Relaxed structures from a DFT study of an O vacancy holding one H in amorphous In-Ga-Zn oxide (In:Ga:Zn = 3:2:1)

They can include metastable forms and reference structures, such as a clean host or a free molecule. Learned potentials proposed many of the starting structures, and made any amorphous part.

A periodic cell (Ga24HIn36O101Zn12, charge +1), relaxed in r2SCAN:
174
Lattice="13.0773 0 0 0 13.0773 0 0 0 13.0773" pbc="T T T"
O 10.504 0.34 0.03
In 1.702 0.551 0.124
In 1.098 3.927 0.197
O 5.405 6.739 0.357
In 10.55 9.384 0.648
O 0.832 10.411 0.62
Ga 11.916 1.237 0.691
O 2.878 5.123 0.709
In 8.968 5.101 0.913
O 12.448 8.229 0.927
In 8.699 12.814 0.877
O 3.235 8.985 1.008
O 2.927 12.253 1.12
O 2.083 2.312 1.199
O 4.947 1.447 1.432
O 7.798 11.029 1.364
Zn 7.738 8.434 1.522
O 0.131 0.229 1.65
In 6.794 2.553 1.56
Ga 1.286 8.823 1.588
O 5.3 4.056 1.755
O 0.286 4.612 2.026
O 11.473 2.375 2.146
O 10.481 5.779 2.139
O 7.89 6.561 2.119
In 12.411 6.46 2.167
O 10.981 10.873 2.162
Zn 4.426 12.775 2.213
O 8.557 3.538 2.279
O 1.397 7.104 2.303
O 6.131 9.235 2.331
Ga 2.745 5.831 2.428
In 5.963 5.922 2.403
In 12.962 11.342 2.353
In 3.637 2.85 2.509
O 9.555 8.646 2.49
Ga 4.358 8.728 2.549
O 9.12 0.607 2.652
Ga 9.774 2.289 2.841
O 4.228 6.932 2.979
Zn 1.383 0.746 3.08
Ga 12.729 3.362 3.148
O 0.825 9.654 3.203
Ga 6.9 10.803 3.159
O 6.014 12.443 3.227
O 3.294 0.822 3.465
Ga 10.093 10.057 3.595
O 3.232 4.55 3.713
In 9.499 6.84 3.734
O 6.688 2.241 3.757
O 1.042 2.431 3.886
O 8.628 11.054 4.044
O 3.739 9.565 4.056
O 11.824 7.026 4.16
O 0.687 12.246 4.18
O 6.402 5.17 4.349
Zn 9.325 12.931 4.408
Ga 6.405 0.625 4.543
Zn 2.079 10.531 4.593
O 9.499 2.318 4.65
In 7.895 3.765 4.728
Zn 12.873 8.622 4.67
O 12.059 3.784 4.779
O 11.232 9.713 4.978
O 6.309 10.385 5.009
Ga 3.462 0.375 5.227
O 9.443 5.297 5.201
In 4.652 5.65 5.319
O 8.748 8.143 5.404
Ga 4.929 9.297 5.483
O 10.903 12.929 5.49
O 5.695 7.606 5.64
Ga 12.745 12.702 5.621
O 7.783 0.012 5.694
Ga 1.074 2.571 5.718
O 5.117 0.837 5.834
In 11.719 5.561 5.77
O 3.021 11.801 5.821
O 1.098 9.437 5.927
In 11.017 2.255 6.009
O 3.037 6.613 6.037
Zn 7.808 10.963 5.989
O 2.633 1.727 6.153
O 12.896 1.349 6.335
Ga 7.287 7.836 6.513
O 0.172 6.669 6.653
In 10.298 8.853 6.672
Zn 1.744 5.561 6.834
Zn 2.471 8.227 6.816
O 8.005 3.335 6.879
O 1.02 3.847 6.966
O 3.979 9.479 7.097
O 4.81 4.321 7.156
O 9.343 10.741 7.174
O 12.705 11.741 7.202
O 10.969 3.849 7.344
In 7.934 1.19 7.432
In 4.178 2.146 7.438
O 10.765 6.869 7.355
In 9.364 5.197 7.468
Ga 3.562 11.365 7.541
Ga 0.518 10.122 7.559
O 10.039 1.205 7.727
O 7.664 6.373 7.652
In 10.721 12.278 7.671
O 7.127 9.221 7.764
Zn 6.536 3.731 8.006
O 11.957 9.206 8.042
Ga 12.607 7.382 8.227
O 6.063 1.69 8.286
O 3.674 0.176 8.445
O 1.312 8.418 8.442
H 12.827 2.147 8.525
O 5.167 11.258 8.505
O 1.977 10.991 8.554
Zn 1.474 3.593 8.837
O 2.162 5.516 8.849
O 7.645 12.659 8.877
Ga 5.577 12.99 8.995
In 4.247 5.269 9.082
O 5.259 7.208 9.086
In 5.419 9.293 9.135
In 8.341 10.585 9.118
O 3.378 3.052 9.188
In 10.457 2.66 9.257
O 12.788 2.676 9.347
Ga 6.931 6.521 9.342
O 9.818 4.705 9.598
O 10.461 11.575 9.649
O 6.407 4.717 9.651
In 1.94 12.925 9.742
O 9.561 8.959 9.763
O 12.61 6.612 9.918
Zn 11.285 9.794 9.907
O 8.457 2.434 10.026
In 2.054 9.369 10.146
O 11.08 0.978 10.506
O 6.957 9.831 10.543
O 5.837 0.223 10.758
Ga 12.888 1.247 10.833
In 1.614 5.766 10.83
O 7.974 6.611 10.827
O 13.018 9.548 10.798
In 7.816 0.728 10.892
Ga 3.285 2.633 10.988
In 8.109 4.287 11.044
O 4.04 9.25 11.009
In 11.143 5.508 11.075
O 1.772 3.664 11.242
O 3.842 5.725 11.16
Ga 9.001 8.064 11.243
O 2.017 11.189 11.309
Ga 10.558 12.395 11.437
O 3.036 0.851 11.564
O 1.826 7.725 11.67
O 8.651 12.092 11.769
O 4.822 2.871 11.905
O 10.649 7.446 11.96
In 12.769 7.758 11.951
Ga 0.131 10.955 12.066
O 0.016 12.796 12.058
O 11.242 10.763 12.234
O 9.888 4.42 12.279
O 13.019 5.564 12.263
In 3.896 7.555 12.31
In 7.09 10.65 12.434
O 12.931 2.208 12.538
In 5.083 0.754 12.564
In 4.97 4.733 12.792
O 8.554 8.971 12.837
In 3.441 10.769 12.796
O 7.185 4.314 12.932
O 5.314 11.624 12.957
O 7.332 1.147 13.073

A periodic cell (Ga24HIn36O101Zn12, charge +1), relaxed in HSE06:
174
Lattice="13.0773 0 0 0 13.0773 0 0 0 13.0773" pbc="T T T"
O 10.513 0.335 0.035
O 7.326 1.16 0.008
In 1.706 0.532 0.129
In 1.079 3.911 0.206
O 5.365 6.736 0.353
In 10.567 9.384 0.643
O 0.812 10.409 0.63
Ga 11.918 1.235 0.706
O 2.879 5.03 0.755
In 8.959 5.1 0.92
O 12.444 8.219 0.908
In 8.701 12.846 0.87
O 3.24 9.004 0.987
O 2.947 12.248 1.1
O 2.041 2.285 1.219
O 7.793 11.073 1.344
O 4.937 1.464 1.428
Zn 7.742 8.42 1.516
O 0.13 0.215 1.648
In 6.792 2.55 1.57
Ga 1.295 8.828 1.58
O 5.323 4.056 1.752
O 0.232 4.608 2.01
O 10.461 5.819 2.128
O 7.866 6.551 2.131
O 11.476 2.364 2.167
O 8.566 3.521 2.246
In 12.401 6.466 2.155
O 11.008 10.836 2.166
Zn 4.404 12.812 2.234
O 1.397 7.097 2.26
O 6.136 9.258 2.296
Ga 2.756 5.841 2.424
In 5.953 5.907 2.428
In 12.97 11.342 2.361
In 3.616 2.887 2.457
O 9.548 8.643 2.485
Ga 4.37 8.737 2.518
O 9.146 0.601 2.648
Ga 9.77 2.288 2.845
O 4.234 6.945 2.95
Zn 1.36 0.781 3.08
Ga 6.899 10.814 3.142
Ga 12.709 3.379 3.168
O 0.842 9.658 3.196
O 5.996 12.441 3.238
O 3.272 0.851 3.47
Ga 10.089 10.047 3.586
O 6.74 2.231 3.748
O 3.25 4.557 3.698
In 9.49 6.843 3.73
O 1.013 2.451 3.915
O 3.758 9.555 4.038
O 8.632 11.054 4.023
O 11.835 7.027 4.145
O 0.667 12.259 4.179
O 6.379 5.138 4.366
Zn 9.323 12.93 4.406
Ga 6.402 0.631 4.538
Zn 2.102 10.52 4.599
O 9.507 2.333 4.651
Zn 12.873 8.64 4.651
In 7.894 3.761 4.752
O 12.03 3.813 4.79
O 11.217 9.693 4.972
O 6.329 10.356 4.988
Ga 3.458 0.388 5.223
O 9.428 5.307 5.199
In 4.658 5.635 5.357
O 8.752 8.138 5.415
Ga 4.942 9.284 5.466
O 10.888 12.915 5.504
O 5.705 7.593 5.648
Ga 12.726 12.702 5.619
O 7.773 0.009 5.688
Ga 1.073 2.555 5.742
O 5.108 0.877 5.809
In 11.71 5.592 5.754
O 3.044 11.806 5.812
O 1.099 9.436 5.925
In 11.006 2.269 6.019
Zn 7.82 10.96 5.964
O 3.048 6.592 6.065
O 2.621 1.703 6.186
O 12.867 1.351 6.325
Ga 7.293 7.832 6.521
O 0.164 6.652 6.667
In 10.301 8.852 6.668
Zn 2.481 8.227 6.813
O 7.998 3.322 6.882
Zn 1.736 5.558 6.867
O 1.039 3.83 6.983
O 3.985 9.483 7.067
O 4.806 4.311 7.185
O 9.341 10.731 7.174
O 12.691 11.735 7.195
O 10.763 6.869 7.336
In 7.929 1.173 7.421
O 10.941 3.83 7.364
In 4.17 2.131 7.456
In 9.375 5.2 7.476
Ga 3.56 11.352 7.537
Ga 0.517 10.123 7.552
O 10.022 1.193 7.731
O 7.684 6.372 7.658
In 10.713 12.273 7.667
O 7.127 9.208 7.779
Zn 6.533 3.705 8.025
O 11.959 9.2 8.036
Ga 12.614 7.386 8.23
O 6.065 1.671 8.263
O 3.682 0.164 8.449
O 1.314 8.427 8.441
H 12.825 2.13 8.544
O 1.973 10.991 8.546
O 5.145 11.24 8.53
Zn 1.479 3.575 8.852
O 2.176 5.498 8.877
O 7.629 12.652 8.874
Ga 5.577 12.974 9.001
In 4.255 5.264 9.099
O 5.269 7.204 9.103
In 8.339 10.583 9.111
O 3.384 3.036 9.205
In 5.436 9.288 9.15
In 10.45 2.649 9.257
Ga 6.94 6.515 9.34
O 12.781 2.662 9.358
O 9.835 4.699 9.607
O 10.457 11.583 9.64
O 6.422 4.718 9.656
In 1.944 12.927 9.739
O 9.557 8.979 9.771
O 12.607 6.617 9.914
Zn 11.286 9.805 9.907
O 8.473 2.444 10.062
In 2.044 9.37 10.143
O 11.084 0.974 10.509
O 6.965 9.856 10.548
O 5.831 0.292 10.746
Ga 12.886 1.248 10.848
In 1.623 5.751 10.844
O 7.986 6.627 10.816
O 13.019 9.547 10.81
In 7.804 0.745 10.89
Ga 3.283 2.628 11.005
O 4.034 9.237 10.975
In 8.128 4.305 11.05
In 11.146 5.523 11.07
O 3.843 5.717 11.169
Ga 9.014 8.072 11.243
O 1.774 3.66 11.263
O 2.025 11.168 11.314
Ga 10.553 12.401 11.433
O 3.041 0.852 11.586
O 1.836 7.713 11.655
O 8.648 12.128 11.763
O 4.806 2.879 11.932
O 10.667 7.461 11.933
In 12.783 7.75 11.941
Ga 0.133 10.955 12.072
O 0.041 12.795 12.059
O 13.027 5.562 12.244
O 11.243 10.771 12.228
O 9.887 4.47 12.284
In 3.915 7.565 12.264
In 7.114 10.67 12.43
O 12.914 2.207 12.545
In 5.084 0.758 12.567
In 4.983 4.737 12.796
O 8.573 8.979 12.839
In 3.46 10.777 12.781
O 7.191 4.342 12.916
O 5.322 11.627 12.889

A periodic cell (Ga24HIn36O101Zn12, charge +1), relaxed in r2SCAN:
174
Lattice="13.0773 0 0 0 13.0773 0 0 0 13.0773" pbc="T T T"
In 1.682 0.604 0.092
In 1.136 3.929 0.276
O 5.425 6.768 0.344
In 10.541 9.368 0.543
O 0.889 10.447 0.522
O 2.914 5.106 0.728
Ga 11.877 1.273 0.756
In 8.729 12.824 0.821
In 9.037 5.13 0.851
O 12.568 8.227 0.893
O 3.238 8.992 0.981
O 2.871 12.304 1.144
O 2.076 2.289 1.286
O 7.739 11.105 1.323
O 4.969 1.465 1.406
In 6.833 2.564 1.515
Zn 7.709 8.441 1.453
Ga 1.288 8.8 1.517
O 0.111 0.236 1.611
O 5.359 4.078 1.707
O 0.311 4.642 2.067
O 10.511 5.793 2.127
O 7.908 6.571 2.072
O 10.987 10.867 2.061
O 11.483 2.397 2.211
O 8.577 3.573 2.238
In 12.436 6.495 2.156
In 12.981 11.334 2.238
Zn 4.408 12.804 2.188
O 6.121 9.251 2.301
Ga 2.768 5.844 2.431
In 5.984 5.943 2.394
O 1.433 7.117 2.353
O 9.543 8.668 2.424
In 3.707 2.876 2.491
Ga 4.355 8.738 2.529
O 9.156 0.628 2.599
Ga 9.762 2.322 2.835
Zn 1.412 0.811 3.002
O 4.247 6.943 2.973
O 0.835 9.674 3.13
Ga 6.875 10.828 3.109
Ga 12.753 3.393 3.183
O 5.972 12.459 3.226
O 3.31 0.868 3.466
Ga 10.076 10.094 3.505
O 6.7 2.256 3.718
O 3.281 4.556 3.71
In 9.475 6.866 3.679
O 1.025 2.43 3.942
O 3.714 9.561 4.034
O 8.599 11.063 3.988
O 11.813 7.077 4.139
O 0.676 12.244 4.088
O 6.394 5.196 4.345
Zn 9.246 12.959 4.36
Ga 6.361 0.655 4.523
Zn 2.07 10.539 4.547
O 9.473 2.298 4.644
Zn 12.858 8.68 4.575
In 7.875 3.787 4.716
O 12.044 3.857 4.775
O 11.218 9.759 4.905
O 6.277 10.39 4.972
Ga 3.446 0.384 5.215
O 9.426 5.32 5.171
In 4.625 5.635 5.311
O 8.709 8.149 5.352
Ga 12.608 12.716 5.386
Ga 4.896 9.319 5.471
O 10.801 12.7 5.46
O 5.637 7.615 5.62
O 7.741 0.026 5.667
In 11.677 5.635 5.739
O 5.087 0.902 5.821
Ga 1.035 2.514 5.78
O 3.008 11.8 5.789
O 1.087 9.417 5.876
Zn 7.766 10.971 5.946
In 10.992 2.389 5.987
O 12.764 1.294 6.182
O 2.558 1.633 6.223
O 3.02 6.483 6.191
Ga 7.248 7.838 6.467
In 10.272 8.888 6.584
O 0.149 6.626 6.706
Zn 2.464 8.163 6.786
O 7.968 3.354 6.854
Zn 1.663 5.463 6.957
O 0.949 3.732 7.086
O 4.784 4.288 7.149
O 3.917 9.48 7.078
O 9.291 10.726 7.134
O 12.768 11.824 7.152
O 10.966 3.942 7.319
O 10.721 6.937 7.315
In 7.884 1.227 7.394
In 4.113 2.147 7.473
In 9.327 5.251 7.46
Ga 0.567 10.006 7.548
Ga 3.514 11.392 7.529
O 10.014 1.256 7.621
O 7.607 6.383 7.615
In 10.59 12.318 7.607
O 7.097 9.211 7.728
H 0.251 12.439 7.661
Zn 6.513 3.736 8.018
O 11.95 9.255 7.976
Ga 12.517 7.381 8.229
O 6.024 1.692 8.293
O 1.302 8.395 8.432
O 5.18 11.276 8.381
O 3.654 0.165 8.479
O 1.894 11.025 8.5
O 7.67 12.682 8.82
Zn 1.214 3.528 8.999
In 4.182 5.276 9.021
O 2.068 5.469 8.95
O 5.202 7.216 9.038
Ga 5.575 12.977 8.975
In 5.373 9.31 9.071
In 8.305 10.578 9.085
In 10.467 2.679 9.167
O 3.282 3.061 9.189
Ga 6.879 6.544 9.316
O 9.779 4.739 9.528
O 6.381 4.742 9.64
O 10.482 11.599 9.559
O 9.546 8.996 9.774
In 1.924 13.037 9.808
O 12.467 3.251 9.929
O 12.457 6.675 9.934
Zn 11.275 9.817 9.885
O 8.465 2.465 9.968
In 2.03 9.362 10.144
O 11.063 0.989 10.436
O 6.87 9.934 10.471
O 5.871 0.16 10.744
In 7.831 0.765 10.841
O 7.94 6.662 10.79
O 13.008 9.562 10.768
Ga 12.771 1.546 10.891
In 11.482 5.02 10.887
Ga 3.344 2.653 10.98
In 8.185 4.367 10.976
In 1.743 5.74 10.962
O 4.024 9.268 10.954
O 3.913 5.746 11.153
O 2.028 11.228 11.235
Ga 9.001 8.076 11.254
O 1.84 3.636 11.36
Ga 10.567 12.445 11.364
O 3.059 0.873 11.559
O 1.825 7.739 11.681
O 8.669 12.124 11.713
O 4.889 2.873 11.882
In 12.695 7.708 11.878
O 0.111 12.901 11.898
Ga 0.131 11.024 11.989
O 9.981 4.505 12.204
O 10.605 7.747 12.174
O 11.277 10.873 12.185
O 0.009 5.552 12.26
In 3.944 7.61 12.278
In 7.032 10.704 12.382
In 5.117 0.753 12.54
O 12.9 2.278 12.662
In 5.069 4.76 12.741
O 8.403 9.04 12.779
In 3.352 10.813 12.818
O 7.265 4.35 12.87
O 7.345 1.161 13.035
O 5.243 11.641 12.961
O 10.511 0.41 13.055

A periodic cell (Ga24HIn36O101Zn12, charge +1), relaxed in HSE06:
174
Lattice="13.0773 0 0 0 13.0773 0 0 0 13.0773" pbc="T T T"
In 1.69 0.537 0.098
In 1.091 3.892 0.286
O 5.372 6.76 0.341
In 10.552 9.372 0.537
O 0.851 10.451 0.54
Ga 11.879 1.258 0.76
In 9.033 5.119 0.848
In 8.723 12.85 0.816
O 2.933 4.853 0.922
O 12.578 8.207 0.88
O 3.237 9.008 0.953
O 2.914 12.271 1.107
O 1.992 2.219 1.292
O 7.743 11.136 1.304
O 4.924 1.499 1.406
Zn 7.707 8.43 1.449
Ga 1.288 8.806 1.505
O 0.101 0.21 1.607
In 6.822 2.499 1.608
O 5.444 4.081 1.688
O 0.227 4.629 2.038
O 10.486 5.827 2.112
In 12.423 6.497 2.145
O 7.885 6.563 2.086
O 11.004 10.829 2.063
O 11.48 2.362 2.233
O 8.583 3.543 2.191
Zn 4.367 12.859 2.232
In 3.645 3.002 2.331
O 1.441 7.097 2.297
O 6.118 9.281 2.263
In 12.98 11.327 2.259
In 5.982 5.927 2.434
O 9.535 8.66 2.415
Ga 2.781 5.857 2.482
Ga 4.36 8.753 2.495
O 9.146 0.625 2.603
Ga 9.755 2.314 2.838
O 4.263 6.964 2.942
Zn 1.385 0.862 2.993
O 0.846 9.665 3.126
Ga 6.872 10.845 3.086
Ga 12.717 3.402 3.195
O 5.968 12.474 3.223
O 3.269 0.883 3.471
Ga 10.067 10.078 3.496
O 3.328 4.571 3.741
In 9.463 6.864 3.671
O 6.756 2.238 3.758
O 1.002 2.47 3.958
O 3.726 9.556 4.014
O 8.599 11.061 3.969
O 11.829 7.069 4.125
O 0.651 12.249 4.09
O 6.383 5.166 4.374
Zn 9.248 12.953 4.363
Ga 6.349 0.645 4.543
O 9.484 2.314 4.645
Zn 12.858 8.688 4.565
Zn 2.084 10.529 4.555
In 7.882 3.787 4.757
O 12.008 3.884 4.777
O 11.2 9.733 4.897
O 6.286 10.372 4.946
Ga 3.424 0.398 5.208
O 9.416 5.332 5.171
In 4.624 5.601 5.352
O 8.713 8.145 5.354
Ga 4.905 9.304 5.448
Ga 12.6 12.72 5.395
O 10.797 12.676 5.471
O 5.642 7.601 5.622
O 7.737 0.019 5.672
In 11.672 5.657 5.729
O 5.065 0.905 5.814
Ga 1.037 2.512 5.789
O 3.009 11.809 5.79
O 1.086 9.412 5.88
Zn 7.773 10.965 5.918
In 10.987 2.408 5.99
O 12.744 1.307 6.162
O 2.547 1.625 6.249
O 3.017 6.478 6.185
Ga 7.251 7.832 6.462
In 10.27 8.891 6.582
O 0.134 6.61 6.726
Zn 2.48 8.164 6.793
O 7.972 3.344 6.87
Zn 1.661 5.472 6.983
O 0.96 3.729 7.09
O 3.931 9.484 7.053
O 9.289 10.72 7.131
O 4.773 4.278 7.183
O 12.763 11.832 7.16
O 10.952 3.936 7.324
O 10.717 6.945 7.301
In 7.888 1.214 7.39
In 4.103 2.132 7.49
In 9.34 5.259 7.465
Ga 0.571 10.001 7.548
Ga 3.511 11.385 7.524
O 10.01 1.25 7.621
O 7.621 6.381 7.61
In 10.583 12.314 7.602
O 7.094 9.199 7.73
H 0.245 12.433 7.675
Zn 6.509 3.71 8.035
O 11.953 9.254 7.974
Ga 12.507 7.387 8.232
O 6.027 1.683 8.262
O 1.306 8.4 8.438
O 5.155 11.268 8.411
O 3.66 0.162 8.484
O 1.894 11.021 8.497
O 7.651 12.682 8.819
Zn 1.23 3.499 8.993
O 2.099 5.451 8.968
Ga 5.577 12.973 8.978
In 4.202 5.26 9.057
O 5.206 7.218 9.074
In 5.388 9.31 9.071
In 8.303 10.581 9.072
In 10.473 2.669 9.163
O 3.292 3.042 9.218
Ga 6.888 6.548 9.302
O 9.808 4.733 9.517
O 10.468 11.612 9.546
O 6.39 4.752 9.639
O 9.543 9.021 9.772
In 1.942 13.052 9.815
O 12.469 3.243 9.925
O 12.444 6.678 9.932
Zn 11.274 9.837 9.895
O 8.493 2.477 9.998
In 2.017 9.369 10.148
O 11.074 0.984 10.428
O 6.877 9.956 10.461
O 5.859 0.262 10.728
In 7.815 0.797 10.847
O 7.97 6.684 10.751
O 13.012 9.561 10.784
Ga 12.77 1.544 10.903
In 11.513 5.003 10.875
O 4.016 9.267 10.931
Ga 3.34 2.654 11.014
In 8.239 4.404 10.955
In 1.751 5.724 10.961
O 3.91 5.723 11.189
Ga 9.013 8.094 11.246
O 2.032 11.221 11.246
O 1.842 3.638 11.394
Ga 10.556 12.457 11.358
O 3.065 0.874 11.584
O 1.839 7.72 11.662
O 8.657 12.168 11.705
O 4.88 2.884 11.913
In 12.705 7.7 11.87
O 0.118 12.903 11.913
Ga 0.126 11.026 12.002
O 10.012 4.568 12.197
O 0.032 5.552 12.242
In 3.965 7.619 12.228
O 10.624 7.803 12.158
O 11.267 10.884 12.164
In 7.067 10.713 12.37
In 5.121 0.759 12.554
O 12.84 2.295 12.654
In 5.172 4.763 12.72
O 7.31 4.434 12.803
O 8.402 9.042 12.775
In 3.403 10.808 12.78
O 5.274 11.647 12.873
O 10.507 0.405 13.06
O 7.325 1.177 13.071

A periodic cell (Ga24HIn36O101Zn12, charge +1), relaxed in r2SCAN:
174
Lattice="13.0773 0 0 0 13.0773 0 0 0 13.0773" pbc="T T T"
O 10.523 0.467 0.015
O 7.488 1.145 0.214
In 1.125 3.934 0.352
O 5.399 6.697 0.354
In 10.547 9.334 0.565
O 0.888 10.363 0.586
O 2.873 5.161 0.727
Ga 11.82 1.319 0.889
In 8.976 5.08 0.877
O 12.559 8.165 0.914
O 3.205 8.923 1.046
In 8.9 12.688 0.984
O 2.803 12.284 1.137
O 2.058 2.257 1.3
O 7.711 11.083 1.319
O 0.126 0.166 1.38
O 4.929 1.445 1.359
Zn 7.683 8.465 1.407
Ga 1.269 8.746 1.598
In 6.787 2.442 1.737
O 5.33 4.021 1.708
O 10.913 10.89 2.022
O 0.261 4.635 2.107
O 10.458 5.762 2.134
O 7.863 6.583 2.062
Zn 4.401 12.766 2.131
In 12.38 6.473 2.218
In 12.931 11.329 2.234
O 8.51 3.559 2.324
O 6.11 9.238 2.312
O 11.442 2.333 2.37
In 5.957 5.896 2.394
O 9.543 8.639 2.41
Ga 2.759 5.847 2.455
O 1.394 7.089 2.467
In 3.68 2.841 2.563
Ga 4.362 8.71 2.562
O 9.13 0.637 2.709
Zn 1.416 0.779 2.912
Ga 9.709 2.336 2.973
O 4.242 6.921 3.016
Ga 6.871 10.829 3.108
Ga 12.739 3.378 3.228
O 0.759 9.66 3.163
O 5.982 12.47 3.181
O 3.328 0.834 3.43
Ga 10.049 10.054 3.507
In 9.421 6.848 3.684
O 3.247 4.573 3.752
O 6.568 2.217 3.886
O 1.027 2.395 3.896
O 3.683 9.547 4.04
O 8.606 11.054 3.987
O 0.606 12.308 3.981
O 11.751 7.049 4.173
O 6.347 5.176 4.365
Zn 9.3 12.892 4.433
Zn 2.014 10.515 4.508
Ga 6.308 0.54 4.607
Zn 12.843 8.626 4.635
O 9.41 2.348 4.766
In 7.818 3.782 4.824
O 11.964 3.811 4.777
O 11.219 9.754 4.879
O 6.271 10.428 4.944
Ga 3.409 0.402 5.203
O 9.353 5.342 5.185
O 8.693 8.195 5.335
In 4.614 5.613 5.381
O 10.922 12.985 5.436
Ga 4.888 9.376 5.457
Ga 12.773 12.7 5.507
O 5.61 7.659 5.633
Ga 1.153 2.538 5.74
O 2.8 11.836 5.71
O 7.765 13.067 5.669
In 11.65 5.566 5.769
O 2.881 2.028 5.917
O 1.112 9.366 5.899
O 5.065 0.532 5.957
In 11.068 2.238 5.993
Zn 7.716 10.986 6.042
O 12.961 1.306 6.265
Ga 7.225 7.951 6.453
O 0.149 6.635 6.631
In 10.288 8.87 6.566
O 3.241 6.495 6.657
Zn 2.487 8.238 6.837
O 7.944 3.429 6.959
O 0.863 3.82 6.964
Zn 1.655 5.517 6.964
O 3.936 9.624 7.068
O 9.379 10.741 7.116
O 12.708 11.686 7.051
O 10.894 3.873 7.286
O 4.761 4.298 7.251
O 10.726 6.898 7.285
In 7.896 1.207 7.377
In 9.257 5.271 7.426
Ga 0.489 10.085 7.515
Ga 3.321 11.48 7.488
In 4.064 1.932 7.615
O 7.028 9.46 7.593
In 10.755 12.276 7.569
O 10.007 1.186 7.681
O 7.647 6.589 7.667
O 2.805 0.176 8.029
O 11.943 9.19 7.976
Zn 6.441 3.703 8.14
Ga 12.561 7.36 8.204
O 6.073 1.739 8.259
O 1.282 8.307 8.429
O 1.85 10.86 8.632
O 7.546 12.564 8.626
In 4.124 5.601 8.816
O 4.75 11.488 8.765
Zn 1.131 3.528 8.855
O 2.018 5.4 8.988
In 5.353 9.518 9.018
In 10.368 2.73 9.093
O 5.22 7.429 9.087
In 8.356 10.642 9.059
O 2.916 2.755 9.161
Ga 6.874 6.666 9.345
Ga 5.79 13.015 9.261
O 9.745 4.791 9.493
O 6.4 4.879 9.648
O 10.586 11.616 9.576
H 4.468 0.772 9.671
O 9.538 9.043 9.75
Zn 11.307 9.776 9.81
O 12.436 3.294 9.882
O 12.401 6.673 9.91
In 2.174 12.782 9.899
O 8.416 2.53 10.021
In 2.019 9.24 10.139
O 6.882 9.984 10.43
O 10.901 1.127 10.558
In 11.42 5.074 10.842
O 7.933 6.759 10.824
O 12.987 9.444 10.784
Ga 3.351 2.575 10.915
In 8.157 4.495 10.95
In 1.799 5.591 11.017
O 6.397 13.017 11.034
O 0.563 0.386 11.145
Ga 12.529 1.859 11.073
O 3.945 5.731 11.084
O 3.937 9.316 11.127
In 8.157 1.014 11.293
Ga 8.989 8.171 11.255
Ga 10.628 12.457 11.319
O 1.919 11.2 11.357
O 1.868 3.504 11.494
O 3.194 0.767 11.568
O 1.818 7.634 11.673
O 4.934 2.829 11.763
O 8.819 12.132 11.784
In 12.714 7.607 11.897
Ga 0.195 10.817 12.021
O 10.626 7.844 12.133
O 9.953 4.567 12.191
O 13.073 5.48 12.223
In 3.916 7.552 12.314
In 7.028 10.885 12.3
O 11.49 11.087 12.269
In 5.206 0.741 12.509
In 5.106 4.696 12.697
O 12.714 2.428 12.813
O 7.26 4.362 12.838
O 8.423 9.139 12.767
In 3.353 10.736 12.892
O 5.201 11.644 13.035
In 1.733 0.636 13.073
